Relaxed point defects in Ca2BiBr (R-3m)

Each is one defect in a periodic cell, named by the atoms that it adds and removes. Nearby atoms may have rearranged, and its site needn't be the most stable one. Unless it was free, the lattice is the bulk crystal's, which may come from another functional.

One interstitial H atom (Bi12Br12Ca24H, charge +1), loosely relaxed in r2SCAN+rVV10:
49
Lattice="-9.194 2.6541 -7.0413 -2.2985 -9.2893 -7.0413 -11.4925 1.327 7.0413" pbc="T T T"
Br -11.49 -4 -10.622
Ca -11.51 -6.671 -8.721
Ca -6.85 -6.642 -8.722
Ca -13.791 -2.657 -8.72
Ca -9.219 -2.68 -8.747
Bi -9.193 -5.345 -7.153
Bi -18.379 -5.338 -7.065
Bi -13.794 -5.318 -7.11
H -19.352 -3.675 -7.102
Bi -11.498 -1.347 -7.109
Ca -9.209 -7.985 -5.509
Ca -4.583 -8.002 -5.501
Ca -11.467 -4.01 -5.509
Ca -6.925 -4.012 -5.516
Ca -13.793 -0.015 -5.496
Ca -9.194 -0.049 -5.498
Ca -16.017 -3.976 -5.425
Ca -20.785 -4.023 -5.339
Br -11.41 -6.672 -3.554
Br -6.951 -6.662 -3.582
Br -16.013 -6.6 -3.571
Br -18.369 -2.728 -3.61
Br -13.787 -2.651 -3.563
Br -9.207 -2.714 -3.599
Br -4.621 -2.653 -3.583
Br -6.905 1.236 -3.587
Br -16.093 1.349 -3.584
Br -11.525 1.315 -3.581
Ca -9.13 -5.268 -1.783
Ca -13.723 2.676 -1.769
Ca -13.812 -5.343 -1.676
Ca -16.079 -1.36 -1.688
Ca -11.517 -1.33 -1.681
Ca -6.894 -1.35 -1.658
Ca -2.274 -1.344 -1.673
Ca -18.404 2.603 -1.731
Bi -6.907 -4.017 -0.051
Bi -18.401 -0.035 -0.109
Bi -9.221 -0.034 -0.067
Bi -4.589 -0.014 -0.076
Bi -16.069 -3.992 -0.03
Bi -11.47 -4.043 -0.046
Bi -13.841 0.059 -0.048
Ca -9.174 -2.66 1.578
Ca -13.801 -2.645 1.582
Ca -16.211 1.221 1.641
Ca -11.501 1.328 1.564
Br -11.51 -1.337 3.446
Bi -11.451 1.294 6.983

One interstitial H atom (Bi12Br12Ca24H, charge -1), relaxed in r2SCAN+rVV10:
49
Lattice="-9.194 2.6541 -7.0413 -2.2985 -9.2893 -7.0413 -11.4925 1.327 7.0413" pbc="T T T"
Br -11.731 -4.339 -10.585
Ca -11.57 -6.686 -8.675
Ca -6.718 -6.51 -8.654
Ca -13.848 -2.786 -8.681
Ca -8.989 -2.569 -8.655
Bi -9.173 -5.3 -7.199
Bi -11.481 -1.375 -7.236
Bi -13.812 -5.404 -6.955
Bi -16.06 -1.314 -7.008
Bi -4.499 -5.257 -6.873
Bi -6.796 -1.277 -6.871
Bi -18.418 -5.357 -6.754
Ca -4.571 -8.068 -5.533
Ca -9.198 -7.915 -5.5
Ca -11.448 -4.014 -5.5
Ca -13.69 0.052 -5.531
Ca -9.269 0.067 -5.535
Ca -20.945 -4.133 -5.376
Ca -6.953 -4.019 -5.407
Ca -16.026 -3.936 -5.361
Br -11.462 1.336 -3.705
Br -13.574 -2.792 -3.56
Br -16.098 1.579 -3.56
Br -6.957 -6.698 -3.515
Br -11.176 -6.461 -3.479
Br -16.004 -6.243 -3.457
Br -9.278 -2.678 -3.517
Br -18.196 -2.548 -3.451
Br -7.32 1.296 -3.546
Br -4.975 -2.874 -3.446
Ca -2.357 -1.367 -1.862
Ca -13.735 -5.173 -1.592
Ca -11.378 -1.508 -1.609
Ca -16.189 -1.389 -1.588
Ca -7.032 -1.317 -1.64
Ca -18.239 2.627 -1.59
Ca -13.888 2.841 -1.609
Ca -9.283 -5.364 -1.379
Bi -13.757 0.017 -0.454
Bi -4.628 0.025 -0.19
Bi -9.285 0.022 0.086
Bi -11.546 -3.989 0.284
Ca -9.12 -2.629 1.68
Ca -13.801 -2.247 1.703
Ca -15.738 1.108 1.706
Ca -11.79 1.152 1.667
H -13.828 -0.029 2.869
Br -11.1 -1.458 3.587
Bi -11.53 1.301 6.748
